Relaxed structures: P42/nmc Nb4O5(100) on Fm-3m Rh(110)

1 cell of Nb4O5(100) on 3 of Rh(110), with [001] along [1-1-2]; the film is strained by −1.1% and −3.2% in the plane and +2.2% along its normal. The learned potential PET-MAD placed the film on the substrate, for up to three pairs of terminations. DFT then relaxed up to 6 Å on each side of the interface, with the rest of the substrate held and the rest of the film rigid, and the same atoms of each slab alone.

The interface (16 Nb, 20 O and 27 Rh atoms), relaxed in r2SCAN+rVV10:
63
Lattice="2.6831 3.7945 0 -5.3662 3.7945 0 0 0 38.4" pbc="T T F"
Rh -5.361 3.792 6.969
Rh -2.678 3.792 6.969
Rh 0.005 3.792 6.969
Rh -1.34 1.897 8.172
Rh -4.023 5.692 8.172
Rh -1.34 5.692 8.172
Rh -5.364 3.796 9.532
Rh -2.681 3.796 9.532
Rh 0.002 3.796 9.532
Rh -1.341 1.897 10.902
Rh 1.342 1.897 10.902
Rh -1.341 5.692 10.902
Rh 0 0 12.198
Rh -2.683 3.795 12.198
Rh 0 3.794 12.198
Rh -1.356 1.883 13.536
Rh -3.997 5.704 13.497
Rh -1.341 5.691 13.599
Rh -0.005 3.748 14.821
Rh -2.675 3.779 14.933
Rh 0.049 0.087 14.964
Rh -3.828 5.72 16.064
Rh -1.5 1.854 16.188
Rh -1.369 5.782 16.622
Rh -0.009 3.525 17.396
Rh 0.264 0.87 17.85
Rh -2.613 3.642 18.201
Nb -3.151 6.263 18.729
Nb -0.103 4.978 19.142
O 1.805 4.324 19.611
O -0.543 3.651 20.737
Nb -2.62 3.908 20.685
O -3.54 5.774 20.709
O -2.265 2.013 21.244
Nb -0.153 1.64 21.259
O -4.438 3.608 21.382
O -2.075 4.65 22.615
Nb 0.082 4.363 22.661
Nb -3.045 6.59 22.661
Nb -0.165 1.678 24.025
O -2.252 1.994 24.107
O -4.539 3.613 24.126
O -0.495 3.615 24.605
O -3.588 5.798 24.608
Nb -2.586 3.937 24.68
O -0.685 0.943 26.054
Nb -0.143 5.044 26.053
Nb -2.365 6.624 26.054
Nb -2.602 3.923 27.361
O -0.505 3.629 27.509
O -3.579 5.801 27.507
O -2.246 1.986 27.993
O -4.548 3.616 27.994
Nb -0.16 1.688 28.09
O -2.075 4.665 29.378
Nb 0.099 4.375 29.477
Nb -3.076 6.618 29.477
Nb -0.142 1.706 30.744
O -2.287 2.018 30.84
O -4.498 3.578 30.835
Nb -2.566 3.97 31.082
O -0.637 3.647 31.405
O -3.517 5.679 31.406

The strained slab of P42/nmc Nb4O5(100) alone (16 Nb and 20 O atoms), relaxed in r2SCAN+rVV10:
36
Lattice="2.6831 3.7945 0 -5.3662 3.7945 0 0 0 26.88" pbc="T T F"
O 1.624 3.896 6.805
Nb 0.392 4.854 7.962
Nb -2.423 6.846 7.96
Nb -2.451 3.836 9.091
O -0.358 3.556 9.288
O -3.407 5.716 9.294
O -2.107 1.938 9.827
O -4.35 3.521 9.829
Nb -0.027 1.565 9.863
O -1.954 4.534 11.149
Nb 0.205 4.259 11.235
Nb -2.934 6.476 11.238
Nb -0.033 1.561 12.588
O -2.112 1.891 12.662
O -4.396 3.507 12.663
O -0.359 3.51 13.155
Nb -2.45 3.831 13.23
O -3.451 5.693 13.158
O -0.548 0.838 14.604
Nb -0.007 4.938 14.603
Nb -2.228 6.519 14.604
Nb -2.466 3.817 15.911
O -0.369 3.524 16.059
O -3.443 5.695 16.057
O -2.11 1.881 16.543
O -4.412 3.511 16.544
Nb -0.023 1.582 16.64
O -1.939 4.559 17.928
Nb 0.236 4.27 18.028
Nb -2.939 6.513 18.027
Nb -0.005 1.6 19.294
O -2.151 1.912 19.39
O -4.361 3.473 19.385
Nb -2.429 3.865 19.632
O -0.501 3.541 19.956
O -3.381 5.574 19.956

The interface (16 Nb, 20 O and 27 Rh atoms), relaxed in r2SCAN+rVV10:
63
Lattice="2.6831 3.7945 0 -5.3662 3.7945 0 0 0 38.4" pbc="T T F"
Rh -5.361 3.792 6.635
Rh -2.678 3.792 6.635
Rh 0.005 3.792 6.635
Rh -1.34 1.897 7.838
Rh -4.023 5.692 7.838
Rh -1.34 5.692 7.838
Rh -5.364 3.796 9.198
Rh -2.681 3.796 9.198
Rh 0.002 3.796 9.198
Rh -1.341 1.897 10.568
Rh 1.342 1.897 10.568
Rh -1.341 5.692 10.568
Rh 0 0 11.864
Rh -2.683 3.795 11.864
Rh 0 3.794 11.864
Rh -1.339 1.896 13.199
Rh -4.025 5.688 13.192
Rh -1.346 5.686 13.2
Rh -2.7 3.787 14.579
Rh 0.007 3.784 14.552
Rh 2.67 3.781 14.577
Rh -1.328 1.897 15.878
Rh -4.025 5.665 15.866
Rh -1.35 5.698 15.877
Rh 0.023 3.841 17.129
Rh -2.665 3.764 17.179
Rh 2.625 3.737 17.428
Nb 1.11 1.77 18.575
O -2.375 4.929 18.887
O -0.104 3.312 19.052
Nb -1.653 6.455 19.82
Nb 1.282 4.399 19.908
O -2.409 2.295 20.14
O -2.096 5.16 21.427
O 0.244 3.52 21.495
Nb -4.146 5.468 21.469
O -0.728 1.327 21.904
O -3.853 3.52 21.883
Nb -1.74 3.207 21.991
Nb 0.71 4.357 23.387
Nb -1.481 5.911 23.37
O -3.657 6.193 23.357
Nb -1.734 3.223 24.745
O -0.737 1.361 24.818
O -3.826 3.545 24.822
O 0.21 3.559 25.324
O -2.064 5.171 25.321
Nb -4.155 5.492 25.396
O -2.253 2.491 26.761
Nb 1.438 4.383 26.76
Nb -1.701 6.6 26.759
Nb -4.138 5.518 28.146
O 0.201 3.547 28.168
O -2.075 5.159 28.169
O -0.749 1.356 28.719
O -3.824 3.53 28.718
Nb -1.724 3.236 28.789
Nb 0.807 4.332 30.167
Nb -1.547 5.994 30.164
O -3.555 6.344 30.154
Nb -1.857 3.052 31.489
O -1.117 1.336 31.797
O -3.718 3.207 31.779

The strained slab of P42/nmc Nb4O5(100) alone (16 Nb and 20 O atoms), relaxed in r2SCAN+rVV10:
36
Lattice="2.6831 3.7945 0 -5.3662 3.7945 0 0 0 26.88" pbc="T T F"
O 0.447 3.527 6.801
O -2.16 5.376 6.794
Nb -4.048 5.627 7.01
Nb 1.309 4.33 8.342
Nb -1.69 6.45 8.339
O -2.366 2.314 8.405
Nb -4.189 5.425 9.682
O 0.206 3.512 9.81
O -2.09 5.137 9.809
O -0.752 1.333 10.333
O -3.827 3.507 10.333
Nb -1.76 3.169 10.373
O -3.657 6.177 11.74
Nb 0.713 4.302 11.753
Nb -1.514 5.878 11.753
Nb -1.744 3.187 13.121
O -0.747 1.325 13.194
O -3.836 3.51 13.197
O 0.199 3.524 13.7
O -2.075 5.135 13.697
Nb -4.165 5.457 13.772
O -2.263 2.456 15.137
Nb 1.427 4.347 15.136
Nb -1.711 6.564 15.135
O 0.191 3.511 16.543
O -2.085 5.123 16.545
Nb -4.148 5.483 16.522
O -0.76 1.321 17.095
O -3.834 3.494 17.094
Nb -1.734 3.201 17.165
Nb 0.796 4.296 18.543
Nb -1.558 5.959 18.54
O -3.565 6.309 18.53
Nb -1.867 3.016 19.865
O -1.127 1.3 20.173
O -3.728 3.172 20.155
